Relaxed structures: amorphous SiO2/HfO2 with an oxide layer of 75% Gd and 25% Ta

Each slab has the added oxide between SiO2 below and HfO2 above. Learned potentials melted, quenched and relaxed it. DFT then relaxed only its middle, for up to 12 steps.

A slab (Gd6Hf24O110Si24Ta2), relaxed in r2SCAN:
166
Lattice="10.5 0 0 0 10.5 0 0 0 30" pbc="T T F"
O 3.506 0.895 5.453
O 6.03 0.002 5.581
O 0.724 1.404 5.604
O 8.492 1.073 5.681
O 3.828 8.836 5.892
Si 4.524 10.298 6.117
Si 2.151 1.126 6.336
Si 7.138 0.727 6.526
Si 9.848 1.529 6.461
O 7.426 4.479 6.51
O 1.508 7.546 6.454
O 4.62 3.964 6.566
O 1.972 4.996 6.663
O 9.909 5.659 6.744
O 9.697 3.078 6.867
Si 2.565 8.672 6.937
O 6.497 2.115 7.097
Si 0.924 6.165 7.128
O 1.912 10.171 7.058
O 2.488 2.455 7.232
Si 6.124 3.7 7.169
Si 3.104 3.962 7.233
Si 8.919 4.444 7.215
O 7.571 10.186 7.71
O 4.598 0.019 7.755
O 9.974 0.565 7.774
O 3.237 8.404 8.411
Si 8.942 10.105 8.592
O 6.092 4.233 8.712
O 3.309 4.565 8.698
O 0.801 6.593 8.697
O 8.658 4.427 8.834
O 9.435 8.549 8.826
Si 4.135 9.627 9.039
Si 7.354 3.912 9.675
Si 10.31 7.458 9.668
O 3.087 0.088 9.908
O 7.288 2.332 9.979
O 8.738 0.132 10.065
O 5.298 9.233 10.082
O 3.712 2.595 10.246
Si 3.728 4.239 10.264
O 9.345 6.453 10.453
Si 2.715 1.437 10.747
O 1.127 1.844 10.793
O 5.035 4.957 10.813
Si 7.957 1.214 10.94
O 0.628 8.193 10.874
O 7.662 4.657 11.095
O 10.292 4.112 11.368
O 2.6 4.579 11.449
Si 9.182 5.26 11.526
Si 5.966 9.46 11.568
O 6.75 0.395 11.659
O 9.055 1.931 11.851
Si 0.068 2.568 11.856
O 6.75 8.168 12.011
O 3.107 1.159 12.329
Gd 6.252 6.054 12.286
Si 0.577 8.826 12.345
O 2.112 9.274 12.602
O 9.886 9.901 12.571
O 4.799 9.698 12.741
Si 2.852 4.927 13.01
O 8.857 5.836 12.969
Si 3.299 10.233 13.052
O 0.611 2.489 13.336
O 4.266 5.697 13.313
O 1.678 5.93 13.48
O 0.225 7.979 13.735
O 3.09 3.705 14.11
O 6.609 5.245 14.335
O 7.777 0.529 14.369
Ta 9.213 9.89 14.407
Si 1.252 7.012 14.604
O 3.368 0.06 14.658
Gd 5.649 0.541 14.94
Hf 4.905 4.48 14.915
Gd 1.691 1.862 15.028
O 5.725 2.694 15.223
Gd 8.639 5.86 15.174
O 2.467 7.889 15.224
O 0.051 0.232 15.264
O 8.404 8.38 15.372
O 0.432 6.297 15.789
O 5.441 9.095 16.099
O 8.865 3.909 16.278
O 0.931 3.216 16.452
O 4.327 5.545 16.456
Hf 3.399 9.072 16.518
O 7.144 6.596 16.702
Gd 7.291 2.398 16.928
Ta 7.188 8.53 17.013
O 7.85 10.486 17.067
O 2.313 0.092 17.206
O 5.349 1.062 17.3
Si 10.075 3.389 17.279
Gd 1.986 5.682 17.501
O 3.005 7.752 17.898
O 9.428 2.053 17.984
Hf 5.615 5.897 17.987
O 2.954 3.891 18.148
O 6.421 4.056 18.072
O 10.413 4.598 18.34
O 5.886 7.876 18.386
O 8.52 8.436 18.436
Hf 8.589 0.217 18.938
O 3.949 9.75 19.104
O 0.127 10.145 19.096
Hf 2.167 0.197 19.16
Hf 5.328 0.841 19.187
O 7.182 1.887 19.286
O 4.04 5.893 19.433
O 6.735 9.949 19.477
O 1.163 6.709 19.552
O 3.389 1.699 19.668
O 6.85 5.923 19.695
Hf 3.61 7.843 19.923
Hf 3.401 3.829 19.962
Hf 7.067 3.946 20.033
Hf 10.485 8.336 20.127
Hf 7.204 7.907 20.167
Hf 10.435 5.179 20.285
O 9.2 6.799 20.452
O 1.939 9.003 20.591
O 5.286 3.507 20.72
O 8.919 3.889 20.715
O 1.614 4.017 20.739
O 8.777 9.276 20.763
O 5.306 8.233 20.854
O 0.071 5.218 22.38
O 3.556 5.218 22.381
O 7.061 5.217 22.376
O 0.07 10.469 22.384
O 3.565 10.467 22.388
O 7.068 10.468 22.39
O 0.07 2.691 22.583
O 3.568 2.691 22.581
O 7.072 2.692 22.578
O 0.064 7.943 22.576
O 3.563 7.942 22.582
O 7.065 7.941 22.573
Hf 1.818 3.809 22.869
Hf 5.318 3.807 22.862
Hf 8.821 3.806 22.865
Hf 1.814 9.059 22.869
Hf 5.315 9.059 22.872
Hf 8.816 9.059 22.868
Hf 0.07 1.22 23.972
Hf 3.569 1.222 23.972
Hf 7.071 1.224 23.972
Hf 0.064 6.473 23.965
Hf 3.561 6.469 23.966
Hf 7.063 6.472 23.961
O 1.815 5.179 24.342
O 5.311 5.178 24.331
O 8.815 5.181 24.332
O 1.817 10.428 24.344
O 5.318 10.429 24.345
O 8.823 10.429 24.342
O 1.821 2.371 24.399
O 5.322 2.371 24.392
O 8.819 2.372 24.399
O 1.81 7.622 24.395
O 5.316 7.619 24.394
O 8.811 7.621 24.393

A slab (Gd6Hf24O110Si24Ta2), relaxed in r2SCAN:
166
Lattice="10.5 0 0 0 10.5 0 0 0 29" pbc="T T F"
O 4.682 3.587 5.185
O 3.889 1.062 5.269
O 7.399 4.626 5.297
O 5.248 6.187 5.263
O 4.439 8.883 5.359
O 2.062 2.992 5.622
O 0.279 1.008 5.702
Si 5.783 4.693 5.681
Si 3.622 2.554 5.908
O 9.86 3.636 5.873
O 9.553 6.292 6.031
O 8.658 9.953 5.958
Si 5.192 7.603 6.057
Si 4.602 10.347 6.067
O 6.201 0.14 6.234
Si 0.587 2.57 6.194
Si 8.778 4.847 6.198
O 6.732 8.081 6.335
O 0.325 8.695 6.469
Si 10.162 10.208 6.499
Si 7.301 9.563 6.737
Si 10.303 7.266 7.123
O 5.727 4.439 7.273
O 4.367 7.405 7.428
O 3.867 2.398 7.528
O 4.069 10.345 7.612
O 8.222 4.952 7.744
O 1.017 6.368 7.739
O 0.714 2.523 7.81
O 10.142 0.188 8.053
O 7.586 9.566 8.339
Si 6.739 4.906 8.431
O 9.318 7.638 8.367
Si 4.22 1.172 8.554
O 8.733 2.075 8.73
O 5.879 1.411 8.821
Si 10.347 1.604 8.821
O 3.251 5.653 8.943
Si 4.479 6.776 8.901
O 6.037 6.236 9.069
Si 1.647 5.955 9.171
Si 8.438 8.598 9.279
Si 7.235 2.142 9.413
O 6.836 3.725 9.524
O 0.676 4.839 9.832
O 3.498 1.14 9.966
O 4.157 7.809 10.116
O 1.62 7.21 10.22
O 0.514 1.517 10.265
O 7.54 1.462 10.849
O 8.272 8.601 10.799
Si 10.259 4.888 11.212
Si 2.951 7.315 11.155
O 9.687 3.384 11.428
O 9.126 5.972 11.395
Si 3.812 1.431 11.555
Si 0.114 2.081 11.771
O 3.703 2.987 11.9
O 3.469 5.99 11.893
O 5.302 0.956 11.986
Si 6.716 1.682 12.21
O 2.834 0.446 12.364
O 9.812 0.848 12.417
O 6.614 3.296 12.411
O 0.918 5.175 12.371
O 2.65 8.358 12.364
O 1.25 2.562 12.779
Gd 8.366 7.447 12.836
Hf 2.636 3.99 13.236
O 6.457 6.254 13.404
Si 2.705 9.69 13.352
O 7.457 1.079 13.512
Si 8.967 0.482 13.738
Gd 4.21 6.939 13.838
O 10.408 7.266 13.783
Ta 6.297 4.376 13.899
Si 0.709 5.894 13.874
O 8.842 9.395 13.928
O 4.463 4.715 14.125
O 4.071 9.288 14.163
O 2.252 5.877 14.287
O 1.458 9.888 14.349
O 10.46 4.725 14.693
O 2.672 3.042 15.031
O 9.561 1.155 15.089
O 5.803 2.801 15.102
O 7.736 4.404 15.117
Gd 10.287 8.775 15.616
O 8.318 7.15 15.664
Gd 1.313 1.369 15.775
O 3.746 7.408 15.975
O 3.567 0.776 16.058
Hf 9.217 5.336 16.102
Hf 4.318 9.407 16.241
Hf 4.249 2.711 16.278
Gd 7.743 2.16 16.439
O 0.399 6.762 16.529
O 6.2 9.03 16.46
O 1.163 10.085 17.057
O 9.083 3.694 17.312
O 4.35 4.56 17.339
Hf 7.366 7.691 17.416
O 5.587 1.667 17.459
O 8.534 0.596 17.613
Hf 3.536 6.391 17.655
O 8.764 6.06 18.003
O 5.691 6.655 17.978
O 9.425 8.513 17.964
O 2.056 2.049 18.059
O 3.689 8.876 18.1
O 1.837 5.386 18.263
Ta 0.212 7.033 18.428
Hf 1.919 10.329 18.857
O 6.899 3.379 19.082
O 1.401 8.271 19.052
O 7.198 8.72 19.14
Hf 8.757 10.139 19.22
Hf 1.908 3.624 19.313
Hf 8.827 4.405 19.322
Hf 5.52 4.878 19.315
Hf 5.444 1.762 19.391
O 4.115 3.306 19.623
O 0.032 3.368 19.612
Gd 5.132 8.461 19.722
O 0.188 0.289 19.768
O 3.843 0.48 19.8
O 3.973 6.267 19.77
O 7.106 0.731 19.939
O 10.345 5.938 19.915
O 7.199 5.75 19.975
O 1.938 4.555 21.503
O 5.437 4.555 21.503
O 8.932 4.557 21.506
O 1.948 9.806 21.5
O 5.449 9.805 21.504
O 8.943 9.807 21.5
O 1.94 1.835 21.693
O 5.442 1.833 21.7
O 8.94 1.837 21.697
O 1.942 7.084 21.698
O 5.444 7.085 21.7
O 8.943 7.085 21.698
Hf 0.19 0.722 21.979
Hf 3.691 0.721 21.983
Hf 7.192 0.721 21.986
Hf 0.19 5.971 21.986
Hf 3.691 5.971 21.984
Hf 7.191 5.97 21.988
Hf 1.938 3.306 23.087
Hf 5.438 3.308 23.089
Hf 8.938 3.307 23.09
Hf 1.944 8.559 23.085
Hf 5.446 8.558 23.09
Hf 8.945 8.558 23.087
O 0.19 2.159 23.51
O 3.686 2.163 23.509
O 7.189 2.16 23.514
O 0.183 4.603 23.46
O 3.687 4.606 23.461
O 7.181 4.603 23.464
O 0.195 7.412 23.514
O 3.693 7.414 23.509
O 7.195 7.41 23.515
O 0.194 9.854 23.453
O 3.696 9.857 23.461
O 7.197 9.854 23.463

A slab (Gd6Hf24O110Si24Ta2), relaxed in r2SCAN:
166
Lattice="10.5 0 0 0 10.5 0 0 0 29" pbc="T T F"
O 6.951 3.549 5.024
O 6.337 0.711 5.094
O 8.089 6.135 5.349
O 4.456 2.57 5.394
O 9.718 8.455 5.406
Si 6.037 2.273 5.535
O 7.079 8.586 5.576
O 1.895 8.942 5.558
O 0.237 0.528 5.701
Si 8.378 7.651 5.941
O 2.039 2.406 6.031
Si 7.242 4.876 5.996
Si 0.393 9.435 6
Si 6.135 9.835 6.015
O 3.613 6.975 6.085
O 4.548 9.423 6.065
O 5.799 5.492 6.39
Si 3.227 8.515 6.413
O 9.952 2.892 6.522
Si 0.662 1.818 6.607
Si 3.451 2.865 6.65
O 3.433 4.455 6.932
Si 4.321 5.8 6.956
O 6.229 2.314 7.133
O 8.01 4.345 7.341
O 8.595 7.397 7.529
O 6.647 10.227 7.513
O 0.296 9.447 7.613
Si 8.977 3.139 7.804
O 2.76 8.645 7.987
Si 6.831 1.205 8.134
O 3.767 2.085 8.067
O 0.946 1.65 8.218
O 8.358 1.677 8.236
O 4.397 6.359 8.452
Si 1.286 8.733 8.674
Si 9.351 7.226 8.939
O 0.512 7.299 8.851
O 9.851 3.402 9.186
O 5.926 1.28 9.462
Si 4.494 2.033 9.531
Si 0.341 2.191 9.615
O 8.962 5.858 9.617
O 6.003 7.995 9.826
O 8.703 8.443 9.839
Si 4.805 6.927 9.916
O 4.835 3.497 10.146
O 1.363 9.524 10.07
O 10.143 0.98 10.466
O 1.493 2.746 10.627
O 3.646 1.31 10.712
O 3.468 7.36 10.766
Si 7.348 8.312 10.759
O 5.448 5.797 10.87
O 7.405 3.909 11.247
Si 5.77 4.3 11.182
O 1.03 6.19 11.195
Si 0.506 10.311 11.188
O 7.024 9.702 11.461
Si 2.432 1.876 11.645
Gd 9.561 5.508 11.598
Si 2.345 6.787 11.815
O 7.633 7.134 11.879
O 10.138 9.351 12.143
O 1.625 0.55 12.163
O 5.671 4.017 12.838
O 1.853 8.091 12.773
O 2.913 2.693 12.937
Si 7.294 3.599 12.917
O 2.978 5.767 12.924
O 0.359 4.2 13.14
Gd 6.592 0.236 13.196
Si 0.27 8.365 13.286
O 7.618 2.141 13.394
O 9.863 7.077 13.509
O 8.392 4.616 13.634
Hf 2.291 4.255 13.954
Gd 7.67 6.915 14.064
O 7.431 9.214 14.432
Gd 2.922 9.34 14.501
O 10.045 1.716 14.64
O 0.57 9.212 14.624
O 4.988 10.018 14.574
Ta 9.918 3.528 14.718
O 5.387 7.061 14.857
O 1.081 3.883 15.54
O 3.618 4.808 15.482
Si 4.165 6.351 15.702
O 2.95 7.478 15.745
O 2.439 0.427 15.886
Hf 6.069 8.898 15.882
Gd 0.293 0.252 16.109
O 8.687 3.902 16.158
O 7.602 7.569 16.266
O 4.564 6.374 17.285
O 4.336 9.296 17.366
O 4.283 2.229 17.508
O 9.734 1.77 17.615
O 6.812 9.804 17.572
O 9.446 9.374 17.723
Hf 3.108 0.575 17.844
O 1.771 2.221 17.751
Hf 2.923 3.869 17.803
O 9.689 5.795 17.756
O 1.679 9.309 17.789
O 7.186 2.325 17.871
O 7.261 5.583 17.871
O 2.052 5.776 17.87
Ta 8.301 4.027 18.037
Hf 8.436 7.374 18.036
Hf 2.987 7.683 17.982
Hf 8.301 0.543 18.314
Hf 5.6 2.337 19.21
O 4.354 4 19.19
Gd 5.567 5.854 19.24
Hf 0.437 2.161 19.298
O 9.72 3.884 19.327
Hf 0.537 5.777 19.253
Hf 5.601 9.357 19.254
O 4.503 0.548 19.391
Hf 0.363 9.256 19.355
O 7.065 7.747 19.541
O 4.359 7.793 19.461
O 1.732 3.955 19.636
O 9.828 7.524 19.55
O 1.8 0.531 19.675
O 7.007 3.915 19.744
O 1.769 7.537 19.709
O 6.982 0.543 19.814
O 9.719 0.477 19.768
O 0.628 2.285 21.391
O 5.877 2.285 21.398
O 0.628 5.785 21.392
O 5.878 5.784 21.398
O 0.629 9.284 21.393
O 5.878 9.284 21.397
O 3.155 2.28 21.593
O 8.403 2.28 21.593
O 3.156 5.78 21.591
O 8.404 5.781 21.592
O 3.157 9.28 21.589
O 8.406 9.279 21.593
Hf 2.044 0.53 21.876
Hf 7.293 0.529 21.882
Hf 2.043 4.03 21.876
Hf 7.292 4.03 21.881
Hf 2.043 7.53 21.875
Hf 7.292 7.53 21.881
Hf 4.628 2.279 22.982
Hf 9.881 2.279 22.977
Hf 4.628 5.779 22.982
Hf 9.88 5.78 22.978
Hf 4.628 9.278 22.98
Hf 9.881 9.278 22.979
O 0.675 0.533 23.349
O 0.675 4.031 23.348
O 0.676 7.532 23.35
O 3.483 0.529 23.404
O 5.924 0.532 23.354
O 8.735 0.529 23.405
O 3.483 4.031 23.404
O 5.924 4.032 23.355
O 8.735 4.03 23.404
O 3.482 7.529 23.403
O 5.924 7.533 23.355
O 8.735 7.529 23.406

A slab (Gd6Hf24O110Si24Ta2), relaxed in r2SCAN:
166
Lattice="10.5 0 0 0 10.5 0 0 0 29" pbc="T T F"
O 7.549 8.555 5.029
O 9.002 6.321 5.21
O 10.416 8.448 5.166
O 5.518 10.246 5.373
O 6.22 2.295 5.561
Si 8.935 7.883 5.57
O 3.552 1.296 5.671
O 8.865 1.651 5.754
O 2.024 6.709 5.823
O 2.268 9.375 5.782
O 0.997 1.225 5.899
O 8.237 4.099 6.02
O 0.493 4.634 5.969
Si 5.123 1.172 6.051
Si 1.264 8.144 6.07
Si 6.49 9.203 6.108
Si 9.44 5.14 6.239
Si 2.34 0.419 6.305
Si 7.66 2.62 6.273
Si 10.136 1.412 6.724
Si 1.809 5.321 6.689
O 3.163 4.462 6.992
O 5.609 8.139 6.963
O 8.773 8.165 7.179
O 7.305 10.165 7.156
O 9.89 0.076 7.602
O 0.75 8.021 7.619
O 5.156 1.197 7.689
O 9.471 5.821 7.716
O 10.246 2.674 7.753
O 2.434 0.303 7.915
O 7.465 2.416 7.877
Si 8.641 9.618 7.881
O 1.423 5.681 8.242
O 5.323 3.706 8.389
Si 4.047 4.688 8.383
O 4.529 6.225 8.395
Si 0.167 6.698 8.415
Si 5.025 7.752 8.439
Si 6.013 2.256 8.586
O 3.753 8.69 8.856
Si 2.743 9.888 9.237
Si 0.026 2.6 9.372
O 6.207 7.894 9.537
O 8.431 9.327 9.457
O 3.158 4.514 9.69
O 1.505 2.135 9.866
O 10.22 4.068 10.009
O 10.483 7.125 9.955
O 1.431 9.294 9.992
O 9.54 1.515 10.129
O 5.869 1.892 10.105
O 3.373 0.383 10.378
Si 7.239 8.748 10.414
Si 0.944 8.047 10.927
Si 2.527 1.606 11.039
O 6.545 10.072 11.036
Si 3.112 4.313 11.275
Si 6.285 1.111 11.415
O 3.58 2.775 11.424
O 2.239 7.186 11.386
Si 0.016 4.312 11.602
Si 9.244 1.637 11.719
O 7.842 7.988 11.716
O 7.632 1.966 11.862
O 1.601 4.467 11.854
O 4.036 5.4 12.037
O 10.037 2.909 12.307
O 9.706 5.494 12.296
O 4.6 8.026 12.275
O 0.167 8.482 12.266
O 1.764 1.244 12.421
Si 3.476 6.906 12.404
O 9.319 0.381 12.719
O 5.483 1.075 12.797
Hf 8.888 8.934 13.091
Gd 4.89 9.545 13.724
Gd 8.382 5.554 13.893
O 2.96 6.873 13.972
O 3.263 2.966 14.104
Gd 7.321 1.454 14.193
O 7.304 9.679 14.235
Ta 2.071 1.526 14.34
O 8.175 3.476 14.476
O 2.981 10.448 14.517
O 9.184 7.641 14.587
O 0.304 1.903 15.028
Gd 0.897 6.875 15.117
O 10.047 5.096 15.319
O 5.418 8.142 15.361
O 5.716 1.911 15.572
O 5.132 5.031 15.706
Hf 4.274 3.171 15.795
Hf 4.016 6.787 15.848
Hf 9.618 3.276 15.905
O 8.066 0.814 16.291
O 2.352 5.466 16.286
O 2.439 8.128 16.292
O 2.704 2 16.384
Gd 7.279 9.025 16.532
O 7.939 3.387 17.174
O 0.375 3.404 17.498
O 0.282 7.06 17.517
Ta 7.018 1.708 17.608
O 5.066 6.908 17.606
O 5.347 3.114 17.74
Gd 6.475 5.143 17.657
O 5.922 10.498 17.683
O 0.818 10.465 17.836
Hf 1.33 5.192 18.062
O 8.039 6.468 18.11
Hf 1.674 8.571 18.053
Hf 1.623 1.883 18.158
O 8.75 9.007 18.376
O 2.607 3.789 18.73
O 8.234 1.226 18.924
O 2.508 6.698 18.861
O 3.377 9.051 18.932
O 3.332 1.39 19.12
Hf 9.499 7.122 19.185
Hf 9.769 10.496 19.328
Hf 4.339 7.156 19.406
Hf 4.772 10.424 19.356
Hf 4.333 3.211 19.47
O 5.288 5.169 19.687
O 0.163 5.492 19.677
O 0.496 1.582 19.816
O 0.385 8.689 19.805
O 5.737 1.716 19.853
O 5.672 8.667 19.897
O 4.391 3.464 21.477
O 9.644 3.467 21.467
O 4.393 6.961 21.476
O 9.644 6.96 21.466
O 4.397 10.461 21.475
O 9.647 10.459 21.466
O 1.671 3.455 21.669
O 6.918 3.46 21.672
O 1.671 6.955 21.671
O 6.92 6.958 21.672
O 1.674 10.456 21.666
O 6.921 10.458 21.667
Hf 0.561 1.705 21.951
Hf 5.809 1.708 21.96
Hf 0.558 5.206 21.954
Hf 5.806 5.21 21.962
Hf 0.561 8.705 21.951
Hf 5.809 8.709 21.96
Hf 3.142 3.454 23.061
Hf 8.396 3.459 23.054
Hf 3.143 6.955 23.061
Hf 8.397 6.957 23.055
Hf 3.144 10.455 23.058
Hf 8.398 10.457 23.052
O 4.439 1.708 23.432
O 9.691 1.711 23.421
O 4.437 5.21 23.435
O 9.69 5.211 23.428
O 4.439 8.707 23.432
O 9.691 8.707 23.423
O 1.997 1.703 23.482
O 7.252 1.708 23.482
O 1.996 5.203 23.484
O 7.249 5.208 23.485
O 1.997 8.707 23.482
O 7.251 8.71 23.483

A slab (Gd6Hf24O110Si24Ta2), relaxed in r2SCAN:
166
Lattice="10.5 0 0 0 10.5 0 0 0 29" pbc="T T F"
O 5.884 4.93 5.087
O 6.747 2.186 5.173
O 7.482 9.965 5.24
O 4.007 6.961 5.372
O 6.456 7.503 5.385
O 4.28 2.982 5.536
O 2.08 8.963 5.58
O 2.395 1.121 5.655
Si 5.82 3.424 5.743
O 1.711 3.65 5.739
O 1.597 6.34 5.709
Si 5.43 6.338 5.815
Si 7.099 0.85 6.04
Si 2.645 7.499 6.061
O 8.898 7.745 6.098
Si 7.484 8.54 6.051
Si 2.865 2.581 6.176
O 9.919 5.189 6.159
Si 1.023 4.974 6.351
Si 1.762 10.338 6.41
O 0.201 0.15 6.74
O 5.765 0.5 6.94
Si 9.241 6.435 6.988
O 8.332 1.097 7.06
O 6.34 3.605 7.284
O 5.428 6.012 7.43
O 7.07 8.876 7.599
O 7.943 5.783 7.68
O 2.886 7.628 7.666
O 3.097 2.569 7.776
Si 9.657 0.679 7.87
O 2.472 10.2 7.854
O 1.308 4.886 7.953
Si 6.574 5.019 8.067
O 10.321 6.966 8.11
Si 6.027 9.979 8.19
Si 3.154 8.936 8.588
O 10.076 2.051 8.664
O 4.735 9.194 8.718
Si 0.54 5.784 9.048
O 9.433 10.065 9.042
Si 3.024 3.005 9.316
O 6.666 0.253 9.415
O 3.479 4.535 9.566
O 6.669 4.736 9.615
O 10.102 4.626 9.73
Si 10.476 3.002 9.949
O 1.594 2.818 10.018
O 2.442 8.872 10.034
O 4.042 1.974 10.088
O 1.627 6.335 10.117
Si 3.073 5.679 10.647
Si 9.432 9.839 10.648
O 6.866 2.414 10.837
O 4.309 6.754 10.811
Si 6.853 0.824 10.886
Si 6.579 3.982 11.041
O 9.18 8.291 11.041
O 0.42 10.207 11.2
O 8.254 0.202 11.408
O 9.878 2.673 11.389
Si 1.884 9.558 11.375
Si 4.105 1.375 11.572
O 5.142 4.423 11.611
O 2.969 0.21 11.802
O 5.504 0.457 11.782
O 7.068 7.093 11.969
O 7.556 4.577 12.146
O 2.718 5.316 12.185
Ta 5.42 6.259 12.345
Si 8.622 7.479 12.345
O 9.713 6.303 12.651
O 2.017 8.628 12.704
O 3.932 2.306 12.819
Gd 9.425 4.039 13.01
Gd 1.407 6.533 13.329
O 4.749 7.633 13.424
O 8.486 8.432 13.658
Gd 3.964 9.611 13.717
O 5.379 5.119 14.048
O 0.826 4.381 14.251
Gd 3.689 3.205 14.7
O 8.082 3.642 14.955
O 2.723 6.044 15.191
O 3.794 0.906 15.3
O 6.207 9.934 15.344
Ta 6.521 4.687 15.478
O 7.385 6.513 15.538
Hf 7.742 8.631 15.45
O 5.663 2.961 15.694
O 10.2 6.468 15.728
O 3.495 8.769 15.751
Gd 7.443 1.544 15.936
O 8.953 10.208 15.856
Hf 1.115 5.079 16.052
O 2.336 3.47 16.62
O 4.971 5.325 16.717
Hf 3.737 6.971 16.69
Hf 4.574 10.287 16.688
Hf 8.804 6.077 17.084
O 8.36 8.1 17.379
O 10.283 4.529 17.492
O 7.222 4.71 17.499
O 1.892 6.703 17.494
O 5.207 8.436 17.558
Hf 9.965 10.345 17.607
O 6.102 0.942 17.664
O 0.997 0.984 17.661
O 8.787 1.623 17.656
Hf 2.33 2.346 18.208
O 3.59 0.681 18.355
O 0.319 8.624 18.516
Hf 5.506 4.836 18.683
O 4.271 3.188 18.803
O 4.17 6.288 18.794
Si 1.571 7.631 18.817
O 9.142 6.173 19.089
O 2.906 8.481 19.172
Hf 5.177 1.359 19.364
O 9.079 10.332 19.444
Hf 10.481 4.708 19.467
Hf 4.885 8.069 19.467
Hf 8.349 1.721 19.563
Gd 8.588 8.17 19.643
O 1.441 3.232 19.755
O 6.577 2.797 19.876
O 9.241 3.296 19.929
O 1.169 6.496 19.945
O 6.421 6.71 19.893
O 6.068 9.996 19.968
O 5.043 1.315 21.569
O 10.292 1.318 21.567
O 5.039 4.805 21.571
O 10.288 4.806 21.577
O 5.041 8.306 21.565
O 10.29 8.304 21.567
O 2.316 1.308 21.758
O 7.566 1.312 21.765
O 2.313 4.804 21.771
O 7.564 4.809 21.774
O 2.312 8.302 21.756
O 7.563 8.31 21.762
Hf 1.2 10.056 22.044
Hf 1.196 3.055 22.057
Hf 6.448 3.059 22.059
Hf 1.196 6.553 22.056
Hf 6.448 6.558 22.054
Hf 6.451 10.06 22.052
Hf 3.782 1.305 23.148
Hf 3.781 8.303 23.144
Hf 9.032 8.309 23.149
Hf 9.036 1.309 23.152
Hf 3.784 4.803 23.154
Hf 9.032 4.808 23.16
O 5.072 3.057 23.528
O 10.324 3.055 23.531
O 5.072 6.557 23.52
O 10.323 6.56 23.528
O 5.072 10.056 23.516
O 10.324 10.06 23.511
O 2.633 3.051 23.583
O 7.884 3.058 23.588
O 2.634 6.558 23.58
O 7.882 6.563 23.582
O 2.633 10.053 23.569
O 7.885 10.059 23.58
